Relaxed structures from a DFT study of the reaction N-H* + HfCl4 → N-HfCl3* + HCl (first ligand exchange) on β-Si3N4(0001) with 6.0 NH2 and 6.0 NH per nm²

They can include metastable forms and reference structures, such as a clean host or a free molecule. Learned potentials proposed many of the starting structures, and made any amorphous part.

A slab (Cl4H45HfN69Si45), relaxed in r2SCAN+rVV10 with the first 60 atoms held:
164
Lattice="13.1581 0 0 -6.5791 11.3953 0 0 0 25" pbc="T T F"
H 10.907 0.976 6
H 6.859 1.361 6
H 1.971 1.461 6
H 4.328 4.775 6
H 0.28 5.159 6
H 8.55 5.26 6
H -2.251 8.573 6
H 6.859 8.958 6
H 1.971 9.058 6
H 4.546 1.866 6.36
H -0.657 2.727 6.36
H 9.269 3.005 6.359
H -2.033 5.664 6.36
H 5.922 6.525 6.36
H 2.689 6.803 6.359
H 4.546 9.463 6.36
H -0.657 10.323 6.36
H -3.89 10.602 6.359
N 8.772 0 7.197
Si 10.487 0.212 7.197
Si 7.731 1.379 7.197
Si 1.52 2.207 7.197
N -0.203 2.392 7.197
N 4.609 2.426 7.197
N 8.752 2.779 7.197
N 2.193 3.798 7.197
Si 3.908 4.011 7.197
Si 1.152 5.177 7.197
Si 8.099 6.006 7.197
N -1.97 6.225 7.197
N 6.376 6.191 7.197
N 2.173 6.577 7.197
N -4.386 7.597 7.197
Si -2.672 7.809 7.197
Si 7.731 8.975 7.197
Si 1.52 9.804 7.197
N -0.203 9.989 7.197
N 4.609 10.023 7.197
N -4.406 10.375 7.197
N 4.386 0 8.649
N 10.985 1.02 8.649
N 1.97 1.372 8.649
N 6.783 1.406 8.649
Si 5.059 1.591 8.649
Si -1.152 2.42 8.649
Si 9.251 3.586 8.649
N -2.193 3.799 8.649
N 4.406 4.818 8.649
N 0.203 5.205 8.649
N 8.549 5.171 8.649
Si -1.52 5.389 8.649
Si 5.427 6.218 8.649
Si 2.672 7.384 8.649
N 4.386 7.597 8.649
N -2.173 8.617 8.649
N 1.97 8.969 8.649
N 6.782 9.003 8.649
Si 5.059 9.188 8.649
Si -1.152 10.017 8.649
Si -3.908 11.183 8.649
Si 10.488 0.197 10.084
Si 7.733 1.386 10.104
Si 1.509 2.206 10.104
N -0.218 2.392 10.096
N 4.615 2.411 10.092
N 8.768 2.783 10.099
N 2.193 3.796 10.125
Si 3.915 3.997 10.103
Si 1.163 5.188 10.101
Si 8.085 6.006 10.104
N -1.962 6.217 10.092
N 6.359 6.186 10.097
N 2.182 6.592 10.095
N 8.768 7.596 10.123
Si -2.671 7.801 10.101
Si 7.737 8.987 10.104
Si 1.5 9.8 10.104
N -0.222 9.989 10.096
N 4.62 10.012 10.1
N -4.403 10.391 10.094
N 2.194 11.392 10.13
N 10.98 1.018 11.542
Si -1.162 2.427 11.548
N 4.373 0 11.643
N 1.929 1.371 11.563
N 6.79 1.402 11.551
Si 5.071 1.582 11.554
Si 9.253 3.603 11.553
N -2.185 3.811 11.638
N 4.402 4.799 11.556
N 0.219 5.215 11.556
N 8.542 5.178 11.56
Si -1.499 5.399 11.551
Si 5.415 6.196 11.561
Si 2.671 7.405 11.554
N -2.179 8.603 11.551
N 1.949 8.976 11.561
N 6.797 9.017 11.56
Si 5.084 9.181 11.561
Si -1.175 10.007 11.555
Si -3.923 11.196 11.562
N 4.391 7.599 11.656
Si 10.406 0.197 12.928
N 4.556 2.453 12.926
N 8.769 2.712 12.931
N 6.423 6.196 12.941
N -1.998 6.27 12.93
N 2.194 6.517 12.939
N -0.176 10.011 12.934
N 4.569 10.071 12.944
N -4.421 10.325 12.945
Si 7.692 1.383 13.038
Si 1.534 2.203 13.034
N -0.187 2.423 12.972
Si 3.889 4.02 13.027
Si 1.144 5.167 13.023
Si 8.118 6.017 13.02
Si -2.676 7.838 13.029
Si 7.721 8.954 13.034
Si 1.508 9.799 13.035
N 8.742 0.005 13.174
N 2.177 3.794 13.168
N -4.378 7.596 13.157
H 4.187 1.822 13.635
H -0.449 3.213 13.572
H 2.98 6.412 13.586
H 6.088 6.879 13.623
H -3.67 10.295 13.635
H -2.208 5.644 13.698
H 4.217 9.45 13.672
H -0.562 10.595 13.672
H 8.895 3.286 13.762
H 11.973 1.421 14.208
H 1.844 7.919 14.184
N 11.025 1.053 14.43
N 2.082 1.382 14.437
N 6.747 1.37 14.447
N 4.308 4.911 14.42
N 0.149 5.11 14.438
N -2.265 8.726 14.44
N 6.738 8.824 14.431
N 1.993 8.915 14.418
N 8.584 5.151 14.462
H 1.801 0.429 14.609
H 6.044 2.068 14.625
H 5.243 5.23 14.602
H 10.43 1.842 14.673
H -0.373 5.949 14.656
H -1.296 8.825 14.708
H 6.053 9.508 14.71
H 7.856 4.596 14.895
H 11.039 0.388 15.227
H 9.01 5.726 15.178
H 7.167 8.414 15.248
H 7.109 0.937 15.288
H 2.123 1.924 15.288
H 0.678 4.853 15.264
H 3.738 4.888 15.252
H -2.81 8.498 15.261
Hf 2.151 8.999 16.396
Cl 4.405 10.084 16.543
Cl 0.039 7.954 16.922
Cl 3.263 6.951 16.972
Cl 1.304 11.111 17.173

A slab (Cl4H45HfN69Si45), relaxed in r2SCAN+rVV10 with the first 60 atoms held:
164
Lattice="13.1581 0 0 -6.5791 11.3953 0 0 0 25" pbc="T T F"
H 10.907 0.976 6
H 6.859 1.361 6
H 1.971 1.461 6
H 4.328 4.775 6
H 0.28 5.159 6
H 8.55 5.26 6
H -2.251 8.573 6
H 6.859 8.958 6
H 1.971 9.058 6
H 4.546 1.866 6.36
H -0.657 2.727 6.36
H 9.269 3.005 6.359
H -2.033 5.664 6.36
H 5.922 6.525 6.36
H 2.689 6.803 6.359
H 4.546 9.463 6.36
H -0.657 10.323 6.36
H -3.89 10.602 6.359
N 8.772 0 7.197
Si 10.487 0.212 7.197
Si 7.731 1.379 7.197
Si 1.52 2.207 7.197
N -0.203 2.392 7.197
N 4.609 2.426 7.197
N 8.752 2.779 7.197
N 2.193 3.798 7.197
Si 3.908 4.011 7.197
Si 1.152 5.177 7.197
Si 8.099 6.006 7.197
N -1.97 6.225 7.197
N 6.376 6.191 7.197
N 2.173 6.577 7.197
N -4.386 7.597 7.197
Si -2.672 7.809 7.197
Si 7.731 8.975 7.197
Si 1.52 9.804 7.197
N -0.203 9.989 7.197
N 4.609 10.023 7.197
N -4.406 10.375 7.197
N 4.386 0 8.649
N 10.985 1.02 8.649
N 1.97 1.372 8.649
N 6.783 1.406 8.649
Si 5.059 1.591 8.649
Si -1.152 2.42 8.649
Si 9.251 3.586 8.649
N -2.193 3.799 8.649
N 4.406 4.818 8.649
N 0.203 5.205 8.649
N 8.549 5.171 8.649
Si -1.52 5.389 8.649
Si 5.427 6.218 8.649
Si 2.672 7.384 8.649
N 4.386 7.597 8.649
N -2.173 8.617 8.649
N 1.97 8.969 8.649
N 6.782 9.003 8.649
Si 5.059 9.188 8.649
Si -1.152 10.017 8.649
Si -3.908 11.183 8.649
Si 10.49 0.205 10.101
Si 7.738 1.392 10.102
Si 1.507 2.207 10.102
N -0.218 2.39 10.092
N 4.619 2.41 10.096
N 8.759 2.792 10.092
N 2.192 3.798 10.127
Si 3.913 3.995 10.1
Si 1.158 5.186 10.099
Si 8.087 6.007 10.101
N -1.963 6.213 10.091
N 6.361 6.192 10.094
N 2.179 6.592 10.094
N -4.385 7.598 10.128
Si -2.664 7.799 10.103
Si 7.739 8.986 10.103
Si 1.507 9.805 10.1
N -0.218 9.983 10.102
N 4.611 10.009 10.101
N -4.396 10.388 10.096
N 2.191 11.394 10.128
N 10.971 1.018 11.547
N 0.212 5.223 11.548
N 1.961 1.376 11.552
N 6.8 1.416 11.557
Si 5.081 1.585 11.56
Si -1.164 2.411 11.551
Si 9.248 3.603 11.553
N -2.192 3.802 11.642
N 4.405 4.803 11.551
N 8.529 5.174 11.552
Si -1.507 5.388 11.552
Si 5.415 6.202 11.552
Si 2.67 7.394 11.552
N -2.168 8.597 11.56
N 1.961 8.977 11.562
N 6.796 9.005 11.56
Si 5.077 9.184 11.559
Si -1.158 9.996 11.569
Si -3.906 11.199 11.556
N 4.386 7.594 11.654
N -2.184 11.39 11.659
N -0.15 2.421 12.925
N 4.569 2.458 12.934
N 8.753 2.734 12.934
N 6.421 6.207 12.934
N -2.022 6.252 12.933
N 2.174 6.515 12.943
N 4.577 10.074 12.933
N -4.411 10.329 12.938
Si 10.487 0.252 13.027
Si 7.721 1.38 13.029
Si 1.543 2.207 13.018
Si 3.898 4.023 13.017
Si 1.13 5.147 13.014
Si 8.116 5.998 13.02
Si -2.689 7.821 13.024
Si 7.734 8.96 13.018
Si 1.544 9.84 13.006
N -0.149 9.993 12.966
N 8.779 0.012 13.188
N 2.194 3.8 13.171
N 8.763 7.588 13.169
H 4.173 1.828 13.631
H 9.501 2.7 13.626
H -0.484 3.104 13.607
H -2.429 5.615 13.618
H 2.963 6.388 13.583
H 6.033 6.815 13.649
H -3.656 10.281 13.623
H -0.497 10.665 13.651
H 4.861 9.62 13.793
H 1.707 7.923 14.212
H 3.056 8.774 14.314
N 10.929 1.17 14.408
N 6.724 1.319 14.418
N 2.11 1.39 14.426
N 4.327 4.939 14.416
N 0.111 5.059 14.399
N 8.673 5.179 14.429
N -2.285 8.727 14.426
N 2.044 8.873 14.441
H 11.903 1.41 14.52
H -0.557 5.805 14.529
N 6.76 8.948 14.458
H 1.824 0.436 14.581
H 6.058 2.055 14.59
H 8.368 4.232 14.599
H 5.306 5.086 14.611
H -1.327 8.964 14.626
H 6.464 9.84 14.833
H 7.151 8.402 15.214
H 7.116 0.945 15.269
H 10.526 0.852 15.277
H 2.083 1.93 15.279
H 3.812 4.721 15.257
H 0.606 4.878 15.261
H 8.7 5.723 15.28
H -2.779 8.48 15.271
Cl -0.071 10.115 16.543
Cl 4.108 10.001 16.552
Cl 2.027 6.66 16.75
Hf 1.984 9 16.78
Cl 1.987 9.216 19.118

A slab (Cl4H45HfN69Si45), relaxed in r2SCAN+rVV10 with the first 60 atoms held:
164
Lattice="13.1581 0 0 -6.5791 11.3953 0 0 0 25" pbc="T T F"
H 10.907 0.976 6
H 6.859 1.361 6
H 1.971 1.461 6
H 4.328 4.775 6
H 0.28 5.159 6
H 8.55 5.26 6
H -2.251 8.573 6
H 6.859 8.958 6
H 1.971 9.058 6
H 4.546 1.866 6.36
H -0.657 2.727 6.36
H 9.269 3.005 6.359
H -2.033 5.664 6.36
H 5.922 6.525 6.36
H 2.689 6.803 6.359
H 4.546 9.463 6.36
H -0.657 10.323 6.36
H -3.89 10.602 6.359
N 8.772 0 7.197
Si 10.487 0.212 7.197
Si 7.731 1.379 7.197
Si 1.52 2.207 7.197
N -0.203 2.392 7.197
N 4.609 2.426 7.197
N 8.752 2.779 7.197
N 2.193 3.798 7.197
Si 3.908 4.011 7.197
Si 1.152 5.177 7.197
Si 8.099 6.006 7.197
N -1.97 6.225 7.197
N 6.376 6.191 7.197
N 2.173 6.577 7.197
N -4.386 7.597 7.197
Si -2.672 7.809 7.197
Si 7.731 8.975 7.197
Si 1.52 9.804 7.197
N -0.203 9.989 7.197
N 4.609 10.023 7.197
N -4.406 10.375 7.197
N 4.386 0 8.649
N 10.985 1.02 8.649
N 1.97 1.372 8.649
N 6.783 1.406 8.649
Si 5.059 1.591 8.649
Si -1.152 2.42 8.649
Si 9.251 3.586 8.649
N -2.193 3.799 8.649
N 4.406 4.818 8.649
N 0.203 5.205 8.649
N 8.549 5.171 8.649
Si -1.52 5.389 8.649
Si 5.427 6.218 8.649
Si 2.672 7.384 8.649
N 4.386 7.597 8.649
N -2.173 8.617 8.649
N 1.97 8.969 8.649
N 6.782 9.003 8.649
Si 5.059 9.188 8.649
Si -1.152 10.017 8.649
Si -3.908 11.183 8.649
N 8.771 -0.001 10.124
Si 10.49 0.206 10.101
Si 7.74 1.392 10.101
Si 1.506 2.208 10.101
N -0.219 2.393 10.094
N 4.617 2.41 10.094
N 8.76 2.794 10.095
N 2.192 3.799 10.126
Si 3.913 3.995 10.1
Si 1.157 5.187 10.101
Si 8.087 6.007 10.102
N -1.961 6.213 10.095
N 6.362 6.19 10.094
N 2.178 6.591 10.094
N -4.385 7.597 10.126
Si -2.665 7.798 10.102
Si 7.739 8.985 10.104
Si 1.507 9.806 10.098
N -0.218 9.983 10.101
N 4.609 10.009 10.1
N -4.398 10.388 10.095
N 10.972 1.02 11.548
N 1.959 1.377 11.552
N 6.799 1.417 11.552
Si 5.081 1.582 11.555
Si -1.165 2.413 11.555
Si 9.247 3.605 11.558
N 4.407 4.798 11.552
N 0.216 5.225 11.555
N 8.527 5.176 11.556
Si -1.504 5.393 11.56
Si 5.415 6.199 11.55
Si 2.671 7.395 11.551
N 4.387 7.589 11.643
N -2.171 8.599 11.557
N 1.961 8.976 11.559
N 6.796 9.005 11.561
Si 5.076 9.179 11.555
Si -1.159 9.996 11.567
Si -3.906 11.2 11.554
N -2.192 3.806 11.651
N -2.184 11.389 11.654
N -0.153 2.417 12.931
N 4.57 2.448 12.933
N 8.747 2.738 12.942
N 6.418 6.209 12.936
N -2.011 6.263 12.943
N 2.186 6.52 12.949
N 4.573 10.057 12.934
N -4.41 10.335 12.937
Si 10.493 0.239 13.024
Si 7.721 1.375 13.022
Si 1.542 2.207 13.017
Si 3.902 4.013 13.016
Si 1.14 5.151 13.019
Si 8.114 6.001 13.023
Si -2.691 7.829 13.023
Si 7.738 8.965 13.019
Si 1.541 9.846 12.999
N -0.151 9.992 12.965
N 8.784 0.014 13.156
N 2.197 3.798 13.167
N 8.761 7.59 13.164
H 4.166 1.818 13.625
H 9.492 2.707 13.636
H -0.491 3.09 13.619
H -2.401 5.629 13.637
H 2.985 6.388 13.575
H -3.65 10.276 13.617
H -0.494 10.678 13.641
H 6.003 6.779 13.666
H 4.997 9.658 13.768
H 1.822 7.946 14.209
H 3.104 8.907 14.281
N 10.946 1.104 14.431
N 6.717 1.274 14.412
N 2.114 1.392 14.425
N 4.329 4.915 14.42
N 0.141 5.069 14.419
N 8.667 5.189 14.437
N -2.305 8.765 14.415
N 2.089 8.92 14.435
N 6.773 9.007 14.463
H 1.849 0.432 14.577
H 11.91 1.361 14.57
H 6.049 2.013 14.574
H 8.359 4.245 14.616
H 5.303 5.072 14.627
H -0.495 5.837 14.582
H -1.332 8.93 14.62
H 6.608 9.912 14.883
H 7.027 8.355 15.191
H 10.474 0.853 15.288
H 7.185 0.995 15.263
H 2.093 1.929 15.28
H 3.809 4.701 15.259
H 0.639 4.849 15.272
H 8.71 5.738 15.282
H -2.786 8.473 15.256
Cl 4.113 7.76 16.444
Cl 0.031 7.798 16.583
Hf 2.085 8.916 16.776
Cl 2.153 11.264 16.8
Cl 2.171 8.701 19.113

A slab (Cl4H45HfN69Si45), relaxed in r2SCAN+rVV10 with the first 60 atoms held:
164
Lattice="13.1581 0 0 -6.5791 11.3953 0 0 0 25" pbc="T T F"
H 10.907 0.976 6
H 6.859 1.361 6
H 1.971 1.461 6
H 4.328 4.775 6
H 0.28 5.159 6
H 8.55 5.26 6
H -2.251 8.573 6
H 6.859 8.958 6
H 1.971 9.058 6
H 4.546 1.866 6.36
H -0.657 2.727 6.36
H 9.268 3.005 6.359
H -2.033 5.664 6.36
H 5.922 6.525 6.36
H 2.69 6.803 6.359
H 4.546 9.463 6.36
H -0.657 10.323 6.36
H -3.89 10.602 6.359
N 8.772 0 7.197
Si 10.487 0.212 7.197
Si 7.731 1.378 7.197
Si 1.52 2.207 7.197
N -0.203 2.392 7.197
N 4.609 2.426 7.197
N 8.752 2.779 7.197
N 2.193 3.798 7.197
Si 3.908 4.011 7.197
Si 1.152 5.177 7.197
Si 8.099 6.006 7.197
N -1.97 6.225 7.197
N 6.376 6.19 7.197
N 2.173 6.577 7.197
N -4.386 7.597 7.197
Si -2.672 7.809 7.197
Si 7.731 8.975 7.197
Si 1.52 9.804 7.197
N -0.203 9.989 7.197
N 4.609 10.023 7.197
N -4.406 10.375 7.197
N 4.386 0 8.649
N 10.985 1.02 8.649
N 1.97 1.372 8.649
N 6.782 1.406 8.649
Si 5.059 1.591 8.649
Si -1.152 2.42 8.649
Si 9.251 3.586 8.649
N -2.193 3.798 8.649
N 4.406 4.818 8.649
N 0.203 5.205 8.649
N 8.549 5.171 8.649
Si -1.52 5.39 8.649
Si 5.427 6.218 8.649
Si 2.672 7.384 8.649
N 4.386 7.597 8.649
N -2.173 8.617 8.649
N 1.97 8.969 8.649
N 6.782 9.003 8.649
Si 5.059 9.188 8.649
Si -1.152 10.017 8.649
Si -3.908 11.183 8.649
Si 10.489 0.205 10.101
Si 7.738 1.392 10.103
Si 1.506 2.207 10.102
N -0.218 2.39 10.092
N 4.619 2.41 10.097
N 8.759 2.792 10.092
N 2.192 3.798 10.127
Si 3.913 3.995 10.101
Si 1.158 5.187 10.1
Si 8.086 6.008 10.101
N -1.964 6.214 10.092
N 6.36 6.192 10.094
N 2.179 6.592 10.094
N -4.385 7.598 10.128
Si -2.665 7.799 10.103
Si 7.739 8.986 10.104
Si 1.507 9.805 10.1
N -0.218 9.983 10.102
N 4.61 10.009 10.102
N -4.397 10.388 10.096
N 2.191 11.394 10.129
N 10.97 1.019 11.547
N 0.212 5.222 11.548
N 1.961 1.377 11.553
N 6.8 1.416 11.557
Si 5.081 1.585 11.56
Si -1.164 2.411 11.552
Si 9.248 3.603 11.553
N -2.192 3.802 11.643
N 4.404 4.803 11.552
N 8.529 5.174 11.552
Si -1.507 5.388 11.553
Si 5.415 6.202 11.553
Si 2.669 7.394 11.553
N -2.168 8.597 11.561
N 1.961 8.977 11.562
N 6.796 9.005 11.56
Si 5.077 9.184 11.559
Si -1.159 9.997 11.569
Si -3.906 11.199 11.557
N 4.386 7.594 11.656
N -2.184 11.39 11.66
N -0.15 2.42 12.925
N 4.569 2.458 12.935
N 8.752 2.735 12.934
N 6.421 6.206 12.934
N -2.021 6.252 12.933
N 2.174 6.514 12.943
N 4.577 10.075 12.934
N -4.412 10.329 12.938
Si 10.487 0.253 13.027
Si 7.72 1.381 13.03
Si 1.543 2.207 13.018
Si 3.898 4.023 13.017
Si 1.13 5.147 13.014
Si 8.116 5.998 13.021
Si -2.689 7.821 13.024
Si 7.734 8.959 13.019
Si 1.543 9.84 13.006
N -0.149 9.992 12.966
N 8.779 0.012 13.188
N 2.194 3.8 13.171
N 8.763 7.588 13.169
H 4.175 1.828 13.632
H 9.498 2.703 13.628
H -0.486 3.1 13.609
H -2.426 5.616 13.619
H 2.961 6.389 13.584
H 6.033 6.813 13.65
H -3.659 10.283 13.625
H -0.499 10.663 13.652
H 4.854 9.618 13.794
H 1.7 7.924 14.214
H 3.053 8.767 14.315
N 10.928 1.17 14.409
N 6.724 1.319 14.42
N 2.11 1.391 14.427
N 4.326 4.939 14.417
N 0.111 5.059 14.4
N 8.673 5.181 14.431
N -2.286 8.727 14.427
N 2.042 8.873 14.442
H 11.902 1.406 14.526
H -0.553 5.807 14.535
N 6.759 8.946 14.459
H 1.821 0.438 14.586
H 6.06 2.056 14.594
H 8.365 4.236 14.606
H 5.304 5.086 14.614
H -1.328 8.962 14.631
H 6.458 9.836 14.832
H 7.153 8.403 15.215
H 7.117 0.944 15.269
H 10.519 0.854 15.277
H 2.087 1.933 15.279
H 3.809 4.722 15.257
H 0.608 4.873 15.261
H 8.706 5.728 15.279
H -2.784 8.482 15.271
Cl -0.072 10.115 16.544
Cl 4.107 10.001 16.552
Cl 2.026 6.66 16.751
Hf 1.983 9 16.782
Cl 1.986 9.216 19.119

A slab (Cl3H44HfN69Si45), relaxed in r2SCAN+rVV10 with the first 60 atoms held:
162
Lattice="13.1581 0 0 -6.5791 11.3953 0 0 0 25" pbc="T T F"
H 10.907 0.976 6
H 6.859 1.361 6
H 1.971 1.461 6
H 4.328 4.775 6
H 0.28 5.159 6
H 8.55 5.26 6
H -2.251 8.573 6
H 6.859 8.958 6
H 1.971 9.058 6
H 4.546 1.866 6.36
H -0.657 2.727 6.36
H 9.269 3.005 6.359
H -2.033 5.664 6.36
H 5.922 6.525 6.36
H 2.689 6.803 6.359
H 4.546 9.463 6.36
H -0.657 10.323 6.36
H -3.89 10.602 6.359
N 8.772 0 7.197
Si 10.487 0.212 7.197
Si 7.731 1.379 7.197
Si 1.52 2.207 7.197
N -0.203 2.392 7.197
N 4.609 2.426 7.197
N 8.752 2.779 7.197
N 2.193 3.798 7.197
Si 3.908 4.011 7.197
Si 1.152 5.177 7.197
Si 8.099 6.006 7.197
N -1.97 6.225 7.197
N 6.376 6.191 7.197
N 2.173 6.577 7.197
N -4.386 7.597 7.197
Si -2.672 7.809 7.197
Si 7.731 8.975 7.197
Si 1.52 9.804 7.197
N -0.203 9.989 7.197
N 4.609 10.023 7.197
N -4.406 10.375 7.197
N 4.386 0 8.649
N 10.985 1.02 8.649
N 1.97 1.372 8.649
N 6.783 1.406 8.649
Si 5.059 1.591 8.649
Si -1.152 2.42 8.649
Si 9.251 3.586 8.649
N -2.193 3.799 8.649
N 4.406 4.818 8.649
N 0.203 5.205 8.649
N 8.549 5.171 8.649
Si -1.52 5.389 8.649
Si 5.427 6.218 8.649
Si 2.672 7.384 8.649
N 4.386 7.597 8.649
N -2.173 8.617 8.649
N 1.97 8.969 8.649
N 6.782 9.003 8.649
Si 5.059 9.188 8.649
Si -1.152 10.017 8.649
Si -3.908 11.183 8.649
N 8.767 0.001 10.113
Si 10.486 0.2 10.079
Si 7.734 1.391 10.101
Si 1.512 2.206 10.105
N -0.211 2.401 10.091
N 4.608 2.406 10.1
N 8.758 2.793 10.096
N 2.193 3.796 10.123
Si 3.912 3.999 10.107
Si 1.159 5.184 10.102
Si 8.095 6.01 10.096
N -1.953 6.218 10.095
N 6.366 6.188 10.098
N 2.181 6.587 10.095
N -4.384 7.602 10.116
Si -2.664 7.799 10.102
Si 7.734 8.982 10.095
Si 1.506 9.805 10.095
N -0.221 9.984 10.103
N 4.611 10.011 10.102
N -4.408 10.389 10.104
N 10.966 1.052 11.504
N 6.782 1.417 11.55
Si -1.155 2.427 11.547
Si 9.262 3.614 11.543
N 8.59 5.198 11.535
N 1.982 8.977 11.544
N 6.775 8.972 11.538
N 1.947 1.372 11.563
Si 5.062 1.57 11.561
N 4.396 4.797 11.571
N 0.225 5.228 11.561
Si -1.495 5.402 11.562
Si 5.422 6.196 11.559
Si 2.68 7.394 11.55
N 4.389 7.589 11.642
N -2.175 8.598 11.559
Si 5.055 9.191 11.585
Si -1.159 9.992 11.574
Si -3.936 11.186 11.581
N -2.18 3.813 11.653
N -2.206 11.374 11.677
Si 10.463 0.224 12.912
N 8.726 2.755 12.923
N 6.428 6.142 12.939
N -1.995 6.267 12.949
N 2.183 6.532 12.95
Si 7.712 1.381 13.01
Si 1.526 2.2 13.032
N -0.177 2.396 12.951
N 4.565 2.42 12.958
Si 3.891 3.985 13.027
Si 1.149 5.162 13.028
Si 8.123 5.986 13.009
Si -2.688 7.828 13.025
Si 7.697 8.927 12.984
Si 1.573 9.829 12.987
N -0.132 9.974 12.954
N 4.602 10.078 12.966
N -4.489 10.324 12.972
N 8.771 0.032 13.082
N 2.184 3.794 13.139
N 8.765 7.584 13.142
H 4.113 1.782 13.616
H -0.502 3.084 13.631
H -0.47 10.645 13.645
H 9.332 2.926 13.716
H -2.359 5.63 13.654
H 5.912 5.67 13.699
H 2.877 6.609 13.686
H -3.76 10.32 13.685
H 6.258 7.757 14.201
N 6.784 1.249 14.448
N 2.104 1.408 14.448
N 0.167 5.084 14.442
N 8.65 5.178 14.444
N -2.293 8.738 14.431
N 6.573 8.725 14.356
N 2.242 9.121 14.442
N 11.007 0.763 14.475
H 11.935 1.168 14.522
N 4.531 4.702 14.462
H 6.047 1.904 14.647
H -0.46 5.854 14.623
H 2.073 8.131 14.574
H -1.325 8.932 14.633
H 1.669 0.539 14.729
H 8.183 4.318 14.694
H 4.098 5.447 14.992
H 4.996 4.069 15.095
Hf 4.64 9.822 15.05
H 10.388 1.19 15.152
H 7.109 8.697 15.221
H 7.271 0.937 15.278
H 2.155 2.023 15.251
H 0.665 4.819 15.282
H 8.695 5.786 15.251
H -2.806 8.509 15.271
H 1.891 9.598 15.274
Cl 4.36 7.59 16.065
Cl 6.455 10.809 16.399
Cl 3.1 10.761 16.825

A slab (Cl3H44HfN69Si45), relaxed in r2SCAN+rVV10 with the first 60 atoms held:
162
Lattice="13.1581 0 0 -6.5791 11.3953 0 0 0 25" pbc="T T F"
H 10.907 0.976 6
H 6.859 1.361 6
H 1.971 1.461 6
H 4.328 4.775 6
H 0.28 5.159 6
H 8.55 5.26 6
H -2.251 8.573 6
H 6.859 8.958 6
H 1.971 9.058 6
H 4.546 1.866 6.36
H -0.657 2.727 6.36
H 9.269 3.005 6.359
H -2.033 5.664 6.36
H 5.922 6.525 6.36
H 2.689 6.803 6.359
H 4.546 9.463 6.36
H -0.657 10.323 6.36
H -3.89 10.602 6.359
N 8.772 0 7.197
Si 10.487 0.212 7.197
Si 7.731 1.379 7.197
Si 1.52 2.207 7.197
N -0.203 2.392 7.197
N 4.609 2.426 7.197
N 8.752 2.779 7.197
N 2.193 3.798 7.197
Si 3.908 4.011 7.197
Si 1.152 5.177 7.197
Si 8.099 6.006 7.197
N -1.97 6.225 7.197
N 6.376 6.191 7.197
N 2.173 6.577 7.197
N -4.386 7.597 7.197
Si -2.672 7.809 7.197
Si 7.731 8.975 7.197
Si 1.52 9.804 7.197
N -0.203 9.989 7.197
N 4.609 10.023 7.197
N -4.406 10.375 7.197
N 4.386 0 8.649
N 10.985 1.02 8.649
N 1.97 1.372 8.649
N 6.783 1.406 8.649
Si 5.059 1.591 8.649
Si -1.152 2.42 8.649
Si 9.251 3.586 8.649
N -2.193 3.799 8.649
N 4.406 4.818 8.649
N 0.203 5.205 8.649
N 8.549 5.171 8.649
Si -1.52 5.389 8.649
Si 5.427 6.218 8.649
Si 2.672 7.384 8.649
N 4.386 7.597 8.649
N -2.173 8.617 8.649
N 1.97 8.969 8.649
N 6.782 9.003 8.649
Si 5.059 9.188 8.649
Si -1.152 10.017 8.649
Si -3.908 11.183 8.649
N 8.77 -0.001 10.112
Si 10.488 0.198 10.079
Si 7.737 1.39 10.1
Si 1.512 2.207 10.104
N -0.213 2.403 10.09
N 4.61 2.404 10.095
N 8.756 2.796 10.097
N 2.194 3.797 10.124
Si 3.913 3.995 10.103
Si 1.16 5.185 10.101
Si 8.088 6.012 10.1
N -1.96 6.216 10.095
N 6.362 6.188 10.098
N 2.181 6.588 10.093
N -4.386 7.602 10.125
Si -2.665 7.801 10.104
Si 7.732 8.987 10.1
Si 1.508 9.804 10.095
N -0.218 9.982 10.102
N 4.613 10.008 10.107
N -4.402 10.389 10.101
N 10.966 1.052 11.503
N 6.791 1.414 11.548
Si -1.158 2.43 11.545
Si 9.249 3.615 11.55
N 1.981 8.973 11.543
N 6.78 8.994 11.55
N 1.953 1.374 11.56
Si 5.071 1.572 11.554
N 4.404 4.792 11.558
N 0.22 5.226 11.557
N 8.543 5.191 11.554
Si -1.498 5.4 11.56
Si 5.408 6.198 11.553
Si 2.676 7.39 11.551
N -2.168 8.596 11.563
Si 5.058 9.194 11.598
Si -1.15 9.99 11.576
Si -3.92 11.193 11.571
N -2.191 3.815 11.653
N 4.386 7.592 11.65
N -2.192 11.375 11.67
Si 10.462 0.231 12.913
N -0.172 2.4 12.944
N 4.581 2.435 12.938
N 8.725 2.754 12.931
N 6.419 6.193 12.931
N -2.003 6.262 12.947
N 2.191 6.524 12.95
Si 7.71 1.38 13.016
Si 1.532 2.2 13.031
Si 3.898 3.993 13.022
Si 1.149 5.16 13.022
Si 8.112 6.001 13.024
Si -2.681 7.827 13.03
Si 7.718 8.938 12.987
Si 1.584 9.825 12.988
N -0.124 9.971 12.962
N 4.601 10.083 12.982
N -4.454 10.327 12.955
N 8.771 0.029 13.088
N 2.189 3.794 13.155
N 8.771 7.587 13.157
H 4.194 1.806 13.641
H -0.497 3.087 13.625
H 2.979 6.433 13.592
H -0.461 10.65 13.645
H 9.343 2.911 13.717
H -2.364 5.624 13.653
H -3.721 10.32 13.663
H 5.905 6.487 13.754
N 2.097 1.404 14.449
N 4.335 4.828 14.45
N 0.151 5.077 14.427
H 2.179 8.049 14.405
N -2.277 8.732 14.437
N 2.278 9.061 14.415
N 10.993 0.79 14.471
H 11.923 1.188 14.529
N 6.781 1.254 14.454
N 8.624 5.196 14.465
N 6.732 8.955 14.464
H -0.468 5.853 14.61
H -1.307 8.933 14.628
H 1.669 0.529 14.718
H 6.102 1.959 14.691
H 8.18 4.321 14.706
H 5.286 4.905 14.767
H 6.715 8.036 14.896
H 10.369 1.221 15.14
H 7.222 9.539 15.148
Hf 4.576 9.84 15.07
H 3.697 4.838 15.229
H 7.277 0.909 15.267
H 2.145 2.009 15.258
H 0.633 4.798 15.271
H 8.682 5.795 15.278
H -2.778 8.492 15.28
H 1.843 9.408 15.27
Cl 4.533 7.616 16.066
Cl 6.256 10.921 16.58
Cl 2.947 10.768 16.755
